Relaxed structures from a DFT study of gaseous Rh(Me-amd)(C2H4); name: (N,N'-dimethylacetamidinato)(ethylene)rhodium

They can include metastable forms and fragments. An ion may have rearranged or come apart. Learned potentials proposed many of the starting structures.

The neutral form of Rh(Me-amd)(C2H4) (6 C, 13 H, 2 N and 1 Rh atoms, singlet), relaxed in ωB97X-D3(BJ):
22
pbc="F F F"
Rh -0.379 1.399 0.219
C 2.467 0.823 -1.392
N 1.478 0.612 -0.358
C 0.969 -0.586 -0.12
C 1.42 -1.871 -0.758
N -0.063 -0.493 0.727
C -1.035 -1.549 0.884
H 2.113 0.529 -2.398
H 3.401 0.27 -1.185
H 2.725 1.891 -1.429
H 1.261 -2.721 -0.081
H 0.836 -2.053 -1.675
H 2.482 -1.826 -1.033
H -1.766 -1.25 1.649
H -0.558 -2.48 1.235
H -1.59 -1.773 -0.047
C -1.873 2.054 1.506
C -2.447 1.564 0.314
H -1.799 3.138 1.669
H -1.886 1.463 2.429
H -2.941 0.586 0.286
H -2.816 2.273 -0.442

The cation of Rh(Me-amd)(C2H4) (6 C, 13 H, 2 N and 1 Rh atoms, charge +1, doublet), relaxed in ωB97X-D3(BJ):
22
pbc="F F F"
Rh -0.428 1.375 0.134
C 2.498 0.877 -1.458
N 1.284 0.566 -0.723
C 0.889 -0.629 -0.394
C 1.532 -1.949 -0.653
N -0.303 -0.478 0.278
C -1.143 -1.55 0.764
H 2.406 0.563 -2.51
H 3.372 0.38 -1.009
H 2.665 1.96 -1.434
H 1.788 -2.435 0.301
H 0.832 -2.608 -1.189
H 2.443 -1.837 -1.252
H -1.953 -1.132 1.375
H -0.558 -2.243 1.389
H -1.587 -2.11 -0.076
C -1.875 1.93 1.636
C -2.533 1.762 0.43
H -1.591 2.932 1.983
H -1.876 1.153 2.408
H -3.083 0.845 0.197
H -2.779 2.628 -0.198

The anion of Rh(Me-amd)(C2H4) (6 C, 13 H, 2 N and 1 Rh atoms, charge -1, doublet), relaxed in ωB97X-D3(BJ):
22
pbc="F F F"
Rh -1.03 0.903 0.617
C 0.238 -2.323 1.188
N 0.075 -1.038 0.569
C 0.8 -0.689 -0.483
C 1.835 -1.623 -1.087
N 0.533 0.524 -0.938
C 1.212 1.087 -2.072
H 1.259 -2.499 1.595
H 0.017 -3.179 0.511
H -0.46 -2.402 2.037
H 2.347 -1.178 -1.951
H 2.594 -1.891 -0.333
H 1.358 -2.562 -1.411
H 0.817 2.1 -2.252
H 1.063 0.516 -3.015
H 2.311 1.195 -1.931
C -2.502 1.54 1.9
C -2.202 2.564 0.914
H -2.192 1.698 2.947
H -3.462 1.001 1.837
H -2.941 2.78 0.124
H -1.67 3.476 1.234
